Relaxed structures from a DFT study of Ca on Ga's site at the antiphase boundary on (110) in GaSb (F-43m)

They can include metastable forms, forms that only their symmetry keeps from distorting, and reference structures, such as a clean host or a free molecule. Many lattices were held, and may come from another functional. Learned potentials proposed many of the starting structures, and made any amorphous part.

A periodic cell with the fault and a point defect at one site (1 Ca, 63 Ga and 64 Sb atoms, charge -1), relaxed in r2SCAN:
128
Lattice="8.673 -6.1327 0 8.673 6.1327 0 0 0 34.7238" pbc="T T T"
Sb 4.321 -1.492 1.035
Sb 8.674 -1.458 1.045
Sb 13.025 -1.493 1.035
Sb 8.673 4.663 0.989
Ga 6.515 -2.996 1.055
Ga 10.832 -2.997 1.056
Ga 6.517 3.111 1.051
Ga 10.829 3.111 1.051
Ga 8.672 -6.097 3.165
Sb 6.53 -4.507 3.222
Sb 10.817 -4.509 3.224
Ga 4.28 0.075 3.173
Ga 8.673 0.052 3.238
Ga 13.067 0.076 3.172
Sb 6.472 1.546 3.194
Sb 10.874 1.546 3.194
Sb 8.67 4.519 5.196
Ga 6.484 3.097 5.338
Ga 10.858 3.099 5.337
Ga 6.42 -2.885 5.354
Ga 10.923 -2.882 5.351
Sb 8.671 -1.458 5.417
Sb 4.27 -1.377 5.37
Sb 13.074 -1.376 5.368
Sb 6.556 1.499 7.502
Sb 10.796 1.501 7.502
Sb 2.489 1.747 7.496
Sb 14.872 1.736 7.496
Ca 8.685 -5.959 7.56
Ga 4.416 -0.036 7.701
Ga 8.677 -0.05 7.689
Ga 12.934 -0.035 7.7
Ga 4.29 -1.456 9.696
Ga 8.672 -1.488 9.657
Ga 13.053 -1.455 9.697
Ga 8.669 4.531 9.703
Sb 6.46 -2.972 9.897
Sb 10.884 -2.971 9.899
Sb 6.482 3.028 9.901
Sb 10.86 3.03 9.902
Sb 8.674 -0.078 11.932
Sb 4.278 -0.091 11.981
Sb 13.071 -0.09 11.981
Ga 2.132 1.448 11.964
Ga 6.459 1.393 11.976
Ga 10.889 1.393 11.976
Ga 15.216 1.45 11.965
Sb 8.673 6.004 11.957
Sb 6.513 -3.121 14.117
Sb 10.835 -3.122 14.117
Ga 4.314 -1.626 14.128
Ga 8.674 -1.583 14.11
Ga 13.033 -1.626 14.128
Sb 6.523 2.983 14.117
Sb 10.823 2.983 14.117
Ga 8.673 4.554 14.153
Sb 4.334 -0.067 16.283
Sb 8.674 -0.068 16.292
Sb 13.013 -0.067 16.283
Ga 2.167 1.471 16.277
Ga 6.508 1.462 16.279
Ga 10.84 1.462 16.279
Ga 15.18 1.471 16.276
Sb 8.674 6.072 16.326
Sb 6.501 -3.128 18.446
Sb 10.846 -3.128 18.446
Ga 4.334 -1.592 18.447
Ga 8.674 -1.603 18.446
Ga 13.013 -1.592 18.447
Sb 6.505 3.003 18.445
Sb 10.842 3.003 18.446
Ga 8.674 4.536 18.471
Sb 4.337 -0.057 20.615
Sb 8.674 -0.059 20.61
Sb 13.011 -0.057 20.615
Ga 2.17 1.477 20.609
Ga 6.506 1.476 20.607
Ga 10.842 1.476 20.607
Ga 15.178 1.478 20.609
Sb 8.674 6.078 20.628
Sb 6.505 -3.139 22.784
Sb 10.842 -3.139 22.784
Ga 4.336 -1.614 22.76
Ga 8.674 -1.611 22.759
Ga 13.011 -1.614 22.76
Sb 6.506 2.991 22.783
Sb 10.841 2.991 22.784
Ga 8.674 4.52 22.767
Sb 8.674 -6.103 24.86
Sb 4.336 0.028 24.859
Sb 8.674 0.028 24.86
Sb 13.012 0.028 24.859
Ga 6.506 -4.551 25.044
Ga 10.842 -4.55 25.044
Ga 6.505 1.581 25.043
Ga 10.843 1.581 25.044
Ga 6.504 -3.126 27.011
Ga 10.843 -3.126 27.011
Ga 6.506 3.004 27.01
Ga 10.842 3.005 27.01
Sb 4.336 -1.574 27.193
Sb 8.674 -1.574 27.194
Sb 13.012 -1.574 27.193
Sb 8.674 4.558 27.188
Ga 8.674 -6.064 29.28
Sb 6.505 -4.537 29.27
Sb 10.842 -4.537 29.27
Ga 4.336 0.068 29.292
Ga 8.673 0.065 29.296
Ga 13.011 0.068 29.292
Sb 6.505 1.593 29.269
Sb 10.842 1.593 29.269
Ga 6.502 -3.021 31.447
Ga 10.845 -3.021 31.447
Sb 4.335 -1.485 31.438
Sb 8.674 -1.492 31.441
Sb 13.012 -1.485 31.438
Ga 6.503 3.11 31.443
Ga 10.844 3.11 31.443
Sb 8.674 4.641 31.415
Ga 8.673 -6.079 33.565
Sb 6.507 -4.543 33.612
Sb 10.84 -4.543 33.612
Ga 4.332 0.05 33.607
Ga 8.674 0.055 33.6
Ga 13.015 0.05 33.607
Sb 6.504 1.58 33.604
Sb 10.843 1.58 33.604

A periodic cell with the fault and a point defect at one site (1 Ca, 63 Ga and 64 Sb atoms, charge -1), relaxed in r2SCAN:
128
Lattice="8.673 -6.1327 0 8.673 6.1327 0 0 0 34.7238" pbc="T T T"
Ga 6.509 -3.01 1.065
Ga 10.836 -3.01 1.064
Sb 4.337 -1.478 1.071
Sb 8.672 -1.474 1.054
Sb 13.009 -1.478 1.071
Ga 6.512 3.125 1.078
Ga 10.833 3.125 1.078
Sb 8.673 4.664 1.096
Sb 6.538 -4.55 3.214
Sb 10.807 -4.549 3.214
Ga 4.322 0.097 3.224
Ga 8.673 0.055 3.231
Ga 13.024 0.097 3.224
Sb 6.514 1.598 3.244
Sb 10.832 1.598 3.244
Ga 8.673 6.097 3.356
Ga 6.443 -2.951 5.336
Ga 10.903 -2.951 5.336
Sb 4.28 -1.455 5.358
Sb 8.673 -1.489 5.387
Sb 13.066 -1.456 5.359
Ga 6.631 3.214 5.368
Ga 10.716 3.214 5.368
Sb 8.673 4.856 5.706
Sb 2.245 1.531 7.387
Sb 6.517 1.481 7.44
Sb 10.828 1.481 7.44
Sb 15.101 1.532 7.387
Ga 8.673 -0.056 7.638
Ga 4.354 -0.023 7.599
Ga 12.991 -0.023 7.599
Ca 8.672 -4.931 9.27
Ga 8.675 4.526 9.269
Ga 8.673 -1.495 9.607
Ga 4.193 -1.406 9.611
Ga 13.152 -1.407 9.611
Sb 6.36 -2.957 9.795
Sb 10.985 -2.958 9.795
Sb 6.521 3.013 9.818
Sb 10.826 3.012 9.819
Sb 4.285 -0.085 11.93
Sb 8.673 -0.102 11.894
Sb 13.061 -0.086 11.931
Ga 6.477 1.401 11.917
Ga 10.868 1.4 11.918
Ga 2.134 1.46 11.934
Ga 15.211 1.46 11.933
Sb 8.673 5.918 11.938
Sb 6.511 -3.119 14.086
Sb 10.835 -3.119 14.087
Ga 4.317 -1.614 14.087
Ga 8.673 -1.583 14.087
Ga 13.029 -1.615 14.088
Sb 6.508 2.969 14.082
Sb 10.837 2.969 14.082
Ga 8.672 4.506 14.171
Ga 2.173 1.471 16.249
Ga 15.173 1.472 16.249
Sb 4.333 -0.074 16.259
Sb 8.673 -0.068 16.268
Sb 13.013 -0.074 16.26
Ga 6.503 1.46 16.259
Ga 10.843 1.46 16.259
Sb 8.673 6.076 16.3
Sb 6.502 -3.132 18.425
Sb 10.845 -3.132 18.425
Ga 4.334 -1.595 18.432
Ga 8.673 -1.602 18.429
Ga 13.012 -1.595 18.433
Sb 6.504 2.999 18.428
Sb 10.842 2.999 18.428
Ga 8.673 4.534 18.453
Sb 4.337 -0.06 20.602
Sb 8.673 -0.062 20.598
Sb 13.01 -0.06 20.602
Ga 2.169 1.476 20.596
Ga 6.506 1.475 20.598
Ga 10.841 1.475 20.598
Ga 15.178 1.476 20.596
Sb 8.673 6.074 20.614
Sb 6.505 -3.144 22.776
Sb 10.842 -3.144 22.776
Ga 4.336 -1.616 22.755
Ga 8.673 -1.614 22.752
Ga 13.011 -1.616 22.755
Sb 6.506 2.987 22.778
Sb 10.841 2.987 22.778
Ga 8.673 4.518 22.764
Sb 8.673 -6.11 24.866
Sb 4.336 0.022 24.86
Sb 8.673 0.023 24.858
Sb 13.01 0.022 24.86
Ga 6.505 -4.554 25.043
Ga 10.841 -4.554 25.043
Ga 6.505 1.578 25.045
Ga 10.842 1.578 25.045
Ga 6.504 -3.132 27.015
Ga 10.841 -3.132 27.015
Ga 6.505 3 27.018
Ga 10.841 3 27.018
Sb 4.336 -1.577 27.199
Sb 8.673 -1.577 27.196
Sb 13.01 -1.577 27.199
Sb 8.673 4.555 27.204
Ga 8.673 -6.074 29.314
Sb 6.506 -4.542 29.277
Sb 10.839 -4.542 29.277
Ga 4.336 0.064 29.306
Ga 8.673 0.062 29.305
Ga 13.01 0.064 29.306
Sb 6.505 1.592 29.281
Sb 10.841 1.592 29.281
Ga 6.505 -3.027 31.458
Ga 10.841 -3.026 31.458
Sb 4.337 -1.49 31.454
Sb 8.673 -1.49 31.454
Sb 13.008 -1.49 31.454
Ga 6.504 3.108 31.463
Ga 10.842 3.108 31.463
Sb 8.673 4.642 31.466
Ga 8.673 -6.089 33.645
Sb 6.505 -4.552 33.621
Sb 10.84 -4.552 33.621
Ga 4.336 0.045 33.629
Ga 13.01 0.045 33.629
Ga 8.673 0.058 33.621
Sb 6.501 1.586 33.629
Sb 10.845 1.586 33.629

A periodic cell with the fault and a point defect at one site (1 Ca, 63 Ga and 64 Sb atoms, charge -1), relaxed in r2SCAN:
128
Lattice="8.673 -6.1327 0 8.673 6.1327 0 0 0 34.7238" pbc="T T T"
Ga 6.563 -3.004 1.012
Ga 10.847 -3.028 0.988
Sb 4.378 -1.52 1.018
Sb 8.701 -1.452 1.044
Sb 12.995 -1.452 1.045
Ga 6.459 3.129 1.013
Sb 8.645 4.611 1.017
Ga 10.849 3.122 1.064
Sb 2.174 1.467 3.023
Ga 8.678 -6.117 3.17
Sb 6.564 -4.486 3.195
Ga 4.345 0.017 3.171
Ga 8.615 0.13 3.202
Ga 13.082 0.131 3.202
Sb 6.46 1.646 3.196
Sb 10.848 1.586 3.227
Ga 6.464 -2.94 5.383
Sb 4.297 -1.452 5.407
Sb 8.476 -1.276 5.401
Sb 13.232 -1.27 5.402
Ga 10.849 3.138 5.388
Ga 6.564 3.192 5.385
Sb 8.728 4.681 5.408
Ca 10.858 -3.019 5.488
Sb 6.538 -4.585 7.529
Sb 6.48 1.546 7.529
Sb 10.845 1.487 7.499
Ga 4.397 -0.134 7.743
Ga 8.621 -0.002 7.699
Ga 13.07 0 7.7
Ga 8.617 5.997 7.745
Sb 2.169 1.278 7.807
Ga 4.408 -1.556 9.692
Ga 8.697 -1.467 9.66
Ga 12.995 -1.467 9.659
Ga 8.609 4.575 9.693
Sb 10.846 3.1 9.83
Sb 6.579 -3.06 9.908
Sb 10.845 -3.042 9.94
Sb 6.438 3.071 9.908
Sb 4.319 -0.097 11.939
Sb 8.684 -0.063 11.935
Sb 13.004 -0.063 11.935
Ga 10.844 1.476 11.946
Sb 8.695 6.036 11.939
Ga 6.483 1.419 11.98
Ga 15.205 1.42 11.979
Ga 2.171 1.464 12.022
Sb 6.51 -3.123 14.112
Ga 4.334 -1.596 14.113
Ga 8.676 -1.583 14.106
Ga 13.008 -1.583 14.106
Sb 6.502 3.011 14.112
Sb 10.843 3.005 14.118
Ga 8.678 4.537 14.112
Sb 10.842 -3.118 14.164
Sb 4.339 -0.057 16.281
Sb 8.669 -0.054 16.279
Sb 13.015 -0.055 16.279
Ga 2.169 1.473 16.305
Ga 6.502 1.482 16.275
Ga 10.842 1.469 16.274
Ga 15.181 1.482 16.275
Sb 8.672 6.076 16.28
Sb 6.506 -3.121 18.442
Ga 4.337 -1.589 18.441
Ga 8.672 -1.587 18.44
Ga 13.011 -1.586 18.441
Sb 6.504 3.012 18.443
Sb 10.842 3.011 18.436
Ga 8.673 4.544 18.439
Sb 10.842 -3.117 18.457
Sb 4.337 -0.053 20.606
Sb 8.674 -0.05 20.605
Sb 13.011 -0.05 20.606
Ga 2.169 1.482 20.61
Ga 6.505 1.482 20.604
Ga 10.842 1.484 20.601
Ga 15.181 1.481 20.603
Sb 8.675 6.08 20.606
Sb 6.508 -3.137 22.776
Sb 10.843 -3.135 22.776
Ga 4.339 -1.61 22.753
Ga 8.675 -1.608 22.752
Ga 13.012 -1.608 22.753
Sb 6.506 2.996 22.777
Sb 10.843 2.995 22.776
Ga 8.675 4.522 22.752
Sb 8.677 -6.104 24.851
Sb 4.339 0.029 24.851
Sb 8.676 0.031 24.852
Sb 13.014 0.031 24.852
Ga 6.51 -4.55 25.036
Ga 10.845 -4.549 25.031
Ga 6.507 1.583 25.037
Ga 10.845 1.583 25.038
Ga 6.51 -3.127 27.002
Ga 10.846 -3.122 26.989
Ga 6.507 3.007 27.002
Ga 10.846 3.006 27.006
Sb 4.342 -1.575 27.184
Sb 8.677 -1.572 27.184
Sb 13.014 -1.572 27.185
Sb 8.676 4.557 27.183
Sb 10.846 -4.542 29.234
Ga 8.676 -6.067 29.285
Sb 6.512 -4.536 29.259
Ga 4.343 0.067 29.285
Ga 8.675 0.069 29.289
Ga 13.017 0.069 29.289
Sb 6.508 1.597 29.26
Sb 10.846 1.592 29.262
Ga 6.515 -3.022 31.438
Ga 10.846 -3.021 31.396
Sb 4.342 -1.494 31.426
Sb 8.68 -1.483 31.434
Sb 13.012 -1.484 31.434
Ga 6.505 3.111 31.439
Ga 10.847 3.112 31.434
Sb 8.678 4.639 31.427
Sb 10.847 -4.544 33.543
Ga 8.69 -6.093 33.599
Sb 6.525 -4.563 33.59
Ga 4.332 0.04 33.597
Ga 8.685 0.062 33.604
Ga 13.009 0.062 33.605
Sb 6.496 1.57 33.59
Sb 10.847 1.599 33.602

A periodic cell with the fault and a point defect at one site (1 Ca, 63 Ga and 64 Sb atoms, charge -1), relaxed in r2SCAN:
128
Lattice="8.673 -6.1327 0 8.673 6.1327 0 0 0 34.7238" pbc="T T T"
Sb 8.672 4.507 0.798
Sb 4.288 -1.415 1.039
Sb 13.054 -1.416 1.04
Ga 6.489 3.083 1.002
Ga 10.854 3.083 1.002
Ga 6.444 -2.933 1.052
Ga 10.898 -2.934 1.054
Sb 8.671 -1.468 1.064
Sb 6.345 -4.374 3.234
Sb 10.992 -4.381 3.234
Ga 4.368 0.126 3.235
Ga 8.67 0.063 3.241
Ga 12.973 0.127 3.235
Sb 6.543 1.611 3.238
Sb 10.798 1.61 3.238
Ca 8.665 6.062 3.309
Ga 6.435 -2.911 5.402
Ga 10.911 -2.912 5.399
Sb 8.673 -1.461 5.419
Sb 4.281 -1.394 5.445
Sb 13.064 -1.394 5.444
Ga 6.48 3.085 5.47
Ga 10.866 3.085 5.469
Sb 8.674 4.459 5.778
Sb 6.516 -4.596 7.512
Sb 10.83 -4.595 7.511
Sb 6.452 1.433 7.555
Sb 10.894 1.433 7.554
Ga 4.268 -0.063 7.74
Ga 8.673 -0.059 7.68
Ga 13.078 -0.064 7.74
Ga 8.674 6.113 7.819
Ga 4.309 -1.504 9.686
Ga 8.674 -1.468 9.666
Ga 13.039 -1.504 9.686
Ga 8.674 4.678 9.756
Sb 6.506 -3.02 9.861
Sb 10.842 -3.02 9.861
Sb 6.525 3.081 9.863
Sb 10.823 3.08 9.863
Sb 4.335 -0.065 11.939
Sb 8.675 -0.074 11.945
Sb 13.015 -0.065 11.938
Ga 2.17 1.468 11.96
Ga 6.512 1.454 11.962
Ga 10.838 1.454 11.962
Ga 15.18 1.468 11.96
Sb 8.675 6.073 12.013
Sb 6.503 -3.11 14.115
Sb 10.848 -3.11 14.114
Ga 4.336 -1.574 14.112
Ga 8.675 -1.585 14.114
Ga 13.015 -1.574 14.112
Sb 6.506 3.019 14.115
Sb 10.845 3.019 14.115
Ga 8.675 4.55 14.16
Sb 4.338 -0.047 16.283
Sb 8.676 -0.047 16.278
Sb 13.013 -0.047 16.283
Ga 2.173 1.489 16.276
Ga 6.506 1.485 16.274
Ga 10.845 1.485 16.274
Ga 15.179 1.488 16.276
Sb 8.676 6.091 16.308
Sb 6.506 -3.11 18.44
Sb 10.844 -3.11 18.44
Ga 4.337 -1.58 18.444
Ga 8.675 -1.578 18.441
Ga 13.014 -1.58 18.444
Sb 6.508 3.019 18.44
Sb 10.843 3.019 18.441
Ga 8.675 4.552 18.457
Sb 4.337 -0.043 20.607
Sb 8.674 -0.045 20.606
Sb 13.013 -0.044 20.607
Ga 2.17 1.492 20.604
Ga 6.506 1.488 20.603
Ga 10.843 1.488 20.603
Ga 15.18 1.492 20.604
Sb 8.675 6.091 20.611
Ga 8.674 4.529 22.749
Sb 6.504 -3.128 22.777
Sb 10.843 -3.128 22.777
Ga 4.335 -1.603 22.753
Ga 8.674 -1.602 22.755
Ga 13.012 -1.603 22.753
Sb 6.506 3.002 22.776
Sb 10.841 3.001 22.776
Sb 8.673 -6.093 24.835
Sb 4.335 0.036 24.85
Sb 8.673 0.036 24.854
Sb 13.011 0.035 24.85
Ga 6.504 -4.543 25.038
Ga 10.842 -4.542 25.038
Ga 6.503 1.587 25.038
Ga 10.843 1.587 25.038
Ga 6.501 -3.12 27.007
Ga 10.845 -3.12 27.007
Ga 6.502 3.011 27.004
Ga 10.844 3.011 27.003
Sb 4.334 -1.566 27.184
Sb 8.673 -1.573 27.184
Sb 13.011 -1.566 27.184
Sb 8.673 4.564 27.156
Ga 8.672 -6.058 29.24
Sb 6.506 -4.527 29.265
Sb 10.838 -4.527 29.265
Ga 4.33 0.074 29.29
Ga 8.672 0.07 29.285
Ga 13.014 0.074 29.29
Sb 6.505 1.593 29.257
Sb 10.839 1.593 29.257
Ga 6.508 -3.006 31.447
Ga 10.835 -3.006 31.446
Sb 4.318 -1.499 31.422
Sb 8.671 -1.47 31.439
Sb 13.025 -1.499 31.422
Ga 6.515 3.104 31.436
Ga 10.829 3.104 31.436
Sb 8.672 4.655 31.367
Ga 8.671 -6.08 33.526
Sb 6.519 -4.515 33.615
Sb 10.822 -4.514 33.614
Ga 4.282 0.056 33.571
Ga 8.671 0.059 33.622
Ga 13.059 0.055 33.572
Sb 6.463 1.542 33.578
Sb 10.878 1.542 33.578

A periodic cell with the fault and a point defect at one site (1 Ca, 63 Ga and 64 Sb atoms, charge -1), relaxed in r2SCAN:
128
Lattice="8.673 -6.1327 0 8.673 6.1327 0 0 0 34.7238" pbc="T T T"
Ga 6.48 -2.943 1.062
Sb 4.301 -1.462 1.059
Sb 8.532 -1.32 1.052
Sb 13.16 -1.319 1.054
Ga 10.845 3.125 1.069
Ga 6.537 3.191 1.063
Sb 8.717 4.671 1.059
Ca 10.846 -3.16 1.17
Ga 8.613 0.122 3.235
Ga 13.079 0.122 3.237
Sb 10.846 1.584 3.24
Sb 6.557 -4.487 3.261
Ga 4.382 -0.018 3.306
Ga 17.309 -0.018 3.306
Sb 6.461 1.645 3.261
Sb 2.172 1.343 3.625
Sb 8.683 -1.432 5.418
Sb 13.009 -1.432 5.419
Ga 10.845 3.14 5.389
Ga 6.567 -3.016 5.453
Ga 10.846 -2.967 5.492
Sb 4.393 -1.533 5.469
Ga 6.452 3.116 5.453
Sb 8.624 4.6 5.469
Sb 6.49 1.463 7.539
Sb 10.845 1.505 7.512
Sb 15.201 1.464 7.539
Sb 2.172 1.522 7.569
Ga 4.318 -0.071 7.698
Ga 8.687 -0.058 7.692
Ga 13.004 -0.056 7.692
Ga 8.699 6.061 7.698
Ga 4.33 -1.492 9.666
Ga 8.689 -1.486 9.664
Ga 13.004 -1.485 9.664
Ga 8.688 4.641 9.667
Sb 6.512 -3.033 9.851
Sb 10.846 -3.042 9.916
Sb 6.506 3.099 9.851
Sb 10.845 3.084 9.863
Sb 4.342 -0.073 11.932
Sb 8.671 -0.07 11.929
Sb 13.02 -0.07 11.93
Ga 6.506 1.462 11.95
Ga 15.184 1.463 11.95
Sb 8.676 6.061 11.932
Ga 10.845 1.445 11.956
Ga 2.173 1.451 11.992
Sb 6.509 -3.118 14.105
Sb 10.845 -3.114 14.124
Ga 4.342 -1.585 14.102
Ga 8.675 -1.582 14.102
Ga 13.015 -1.582 14.103
Sb 6.507 3.014 14.104
Sb 10.844 3.016 14.1
Ga 8.674 4.548 14.101
Sb 4.339 -0.053 16.269
Sb 8.676 -0.05 16.268
Sb 13.013 -0.05 16.269
Ga 2.172 1.481 16.275
Ga 6.507 1.481 16.265
Ga 10.845 1.483 16.263
Ga 15.183 1.48 16.265
Sb 8.677 6.08 16.269
Sb 6.51 -3.117 18.427
Sb 10.845 -3.115 18.429
Ga 4.341 -1.585 18.432
Ga 8.677 -1.583 18.43
Ga 13.013 -1.582 18.432
Sb 6.507 3.016 18.428
Sb 10.845 3.015 18.428
Ga 8.676 4.547 18.431
Sb 4.341 -0.05 20.594
Sb 8.676 -0.047 20.594
Sb 13.015 -0.047 20.595
Ga 2.172 1.483 20.584
Ga 6.508 1.485 20.592
Ga 10.845 1.486 20.594
Ga 15.184 1.485 20.592
Sb 8.677 6.082 20.593
Sb 10.846 -3.132 22.745
Ga 4.341 -1.61 22.743
Ga 8.676 -1.607 22.742
Ga 13.015 -1.607 22.743
Ga 8.677 4.523 22.742
Sb 6.51 -3.136 22.764
Sb 6.508 2.997 22.764
Sb 10.846 2.996 22.768
Sb 8.678 -6.104 24.838
Sb 4.341 0.029 24.839
Sb 8.674 0.031 24.841
Sb 13.017 0.032 24.841
Ga 6.512 -4.548 25.028
Ga 10.846 -4.548 24.996
Ga 6.506 1.586 25.028
Ga 10.846 1.578 25.03
Ga 10.846 -3.12 26.947
Ga 6.515 -3.125 26.996
Ga 6.502 3.008 26.996
Ga 10.846 3.004 26.994
Sb 4.34 -1.58 27.169
Sb 8.681 -1.569 27.175
Sb 13.01 -1.568 27.176
Sb 8.678 4.552 27.169
Sb 6.526 -4.552 29.242
Sb 10.845 -4.531 29.186
Sb 6.493 1.581 29.243
Ga 8.689 -6.076 29.275
Ga 4.329 0.058 29.276
Ga 8.681 0.079 29.285
Ga 13.009 0.08 29.286
Sb 10.845 1.61 29.258
Ga 6.56 -3.018 31.401
Ga 10.846 -3.025 31.357
Sb 4.379 -1.531 31.401
Sb 8.695 -1.457 31.437
Sb 12.997 -1.456 31.437
Ga 6.457 3.115 31.402
Sb 8.64 4.601 31.401
Ga 10.846 3.117 31.451
Sb 2.172 1.446 33.367
Ga 8.666 -6.119 33.548
Ga 4.351 0.014 33.549
Sb 6.556 -4.489 33.593
Ga 8.618 0.127 33.599
Ga 13.072 0.127 33.599
Sb 6.461 1.644 33.594
Sb 10.845 1.592 33.617
